Relaxed crystal structures

LuAuSi (P-6m2), relaxed in PBE:
{"group": "P-6m2", "cell": {"a": 4.32, "c": 7.173}, "sites": [["Lu", "1a", 0, 0, 0], ["Lu", "1b", 0, 0, 0.5], ["Au", "2h", "1/3", "2/3", 0.2195], ["Si", "2i", "2/3", "1/3", 0.2876]]}

LuOs2Si2 (I4/mmm), relaxed in PBE:
{"group": "I4/mmm", "cell": {"a": 4.151, "c": 9.587}, "sites": [["Lu", "2a", 0, 0, 0], ["Os", "4d", 0, 0.5, 0.25], ["Si", "4e", 0, 0, 0.374]]}

LuIr2Si2 (I4/mmm), relaxed in PBE:
{"group": "I4/mmm", "cell": {"a": 4.058, "c": 9.879}, "sites": [["Lu", "2a", 0, 0, 0], ["Ir", "4d", 0, 0.5, 0.25], ["Si", "4e", 0, 0, 0.3801]]}

LuIr2Si (R-3m), relaxed in PBE:
{"group": "R-3m", "cell": {"a": 5.503, "c": 22.757}, "sites": [["Lu", "3a", 0, 0, 0], ["Lu", "6c", 0, 0, 0.1409], ["Si", "3b", 0, 0, 0.5], ["Si", "6c", 0, 0, 0.3342], ["Ir", "18h", 0.5009, 0.4991, 0.0806]]}

LuOs2Si (R-3m), relaxed in PBE:
{"group": "R-3m", "cell": {"a": 5.458, "c": 23.21}, "sites": [["Lu", "3a", 0, 0, 0], ["Lu", "6c", 0, 0, 0.141], ["Si", "3b", 0, 0, 0.5], ["Si", "6c", 0, 0, 0.3346], ["Os", "18h", 0.5025, 0.4975, 0.081]]}

Lu2TaIr5Si2 (P4/mbm), relaxed in PBE:
{"group": "P4/mbm", "cell": {"a": 9.494, "c": 3.628}, "sites": [["Lu", "4g", 0.3253, 0.8253, 0], ["Ta", "2a", 0, 0, 0], ["Ir", "8j", 0.2091, 0.0687, 0.5], ["Ir", "2c", 0, 0.5, 0.5], ["Si", "4g", 0.1226, 0.6226, 0]]}

Lu2TaOs5Si2 (P4/mbm), relaxed in PBE:
{"group": "P4/mbm", "cell": {"a": 10.005, "c": 3.249}, "sites": [["Lu", "4g", 0.326, 0.826, 0], ["Ta", "2a", 0, 0, 0], ["Os", "8j", 0.208, 0.0665, 0.5], ["Os", "2c", 0, 0.5, 0.5], ["Si", "4g", 0.1261, 0.6261, 0]]}

Lu2WOs5Si2 (P4/mbm), relaxed in PBE:
{"group": "P4/mbm", "cell": {"a": 9.989, "c": 3.218}, "sites": [["Lu", "4g", 0.3264, 0.8264, 0], ["W", "2a", 0, 0, 0], ["Os", "8j", 0.2052, 0.0676, 0.5], ["Os", "2c", 0, 0.5, 0.5], ["Si", "4g", 0.1262, 0.6262, 0]]}

Lu2HfOs5Si2 (P4/mbm), no spin, relaxed in PBE:
{"group": "P4/mbm", "cell": {"a": 10.036, "c": 3.292}, "sites": [["Lu", "4g", 0.3256, 0.8256, 0], ["Hf", "2a", 0, 0, 0], ["Os", "8j", 0.2118, 0.0668, 0.5], ["Os", "2c", 0, 0.5, 0.5], ["Si", "4g", 0.1258, 0.6258, 0]]}

LuTaOs2Si (P4/mbm), relaxed in PBE:
{"group": "P4/mbm", "cell": {"a": 10.026, "c": 3.356}, "sites": [["Lu", "4g", 0.322, 0.822, 0], ["Ta", "2a", 0, 0, 0], ["Os", "8j", 0.2084, 0.0615, 0.5], ["Ta", "2c", 0, 0.5, 0.5], ["Si", "4g", 0.1291, 0.6291, 0]]}
